Cs4CuHgAs2 (C2/m)

Cs4CuHgAs2 was derived from Cs2AgAs (Cmcm; itself a constructed crystal) by replacing 50% of the Ag by Cu in an ordered pattern, then replacing Ag by Hg.

VASP relaxed the cell in r2SCAN, with PBE PAW potentials (Cu, As, Cs_sv, Hg), a 500 eV cutoff, Gaussian smearing of 0.1 eV. That geometry also served for the hybrid HSE06 (VASP). A copy was also relaxed with PBEsol (VASP) and the machine-learned potential PET-OMAD-S.

Computing times, on virtual CPUs of a shared Intel Xeon server
Method | k-points | One run
r2SCAN (VASP) | 6×6×6 | not given
r2SCAN (GPAW) | 6×6×6 | 8.2 min on 8 CPUs
PBEsol (VASP) | 6×6×6 | not given
TM (VASP) | 6×6×6 | not given
HSE06 (VASP) | 6×6×6 | not given
PET-OMAD-S | n/a | under 1 s on 1 CPU
One run is the wall time to compute the 8-atom cell from scratch, at fixed geometry with those k-points, plus any analysis of its bands, orbitals and charges, which differs between methods. HSE06 (VASP) takes its exact exchange from every second k-point along each axis.

A machine-learned potential finds that this structure, once disturbed, distorts and gains at least 20 meV per atom. HSE06 tends to make a metal's bands too wide and its moments too large, so a GGA is often nearer to measurement. The density of states is a broadened average over interpolated bands, and can be 20% or more from the value at the Fermi level itself.

The crystal is monoclinic (C2/m). Its primitive cell in JSON:
{"lattice_angstrom": [[5.6383, -4.1209, -0.0424], [5.6383, 4.1209, 0.0424], [0.0, 0.0728, 6.291]], "species": ["As", "As", "Cu", "Hg", "Cs", "Cs", "Cs", "Cs"], "fractional": [[0.2309, 0.7691, 0.2258], [0.7691, 0.2309, 0.7742], [0.0, 0.0, 0.0], [0.0, 0.0, 0.5], [0.8124, 0.5272, 0.2533], [0.1876, 0.4728, 0.7467], [0.5272, 0.8124, 0.7467], [0.4728, 0.1876, 0.2533]]}

Formation energy (eV/atom): r2SCAN gives −0.374, PBEsol gives −0.284, PET-OMAD-S gives −0.291
Volume per atom (Å³): r2SCAN gives 36.54, PBEsol gives 34.55, PET-OMAD-S gives 34.99
Density of states at E_F (states/eV per atom): r2SCAN gives 0.56, HSE06 gives 0.47, PBEsol gives 0.52

It has no band gap in r2SCAN. It has none in HSE06 either.

At 0 K, PET-OMAD-S finds almost no stiffness against one strain.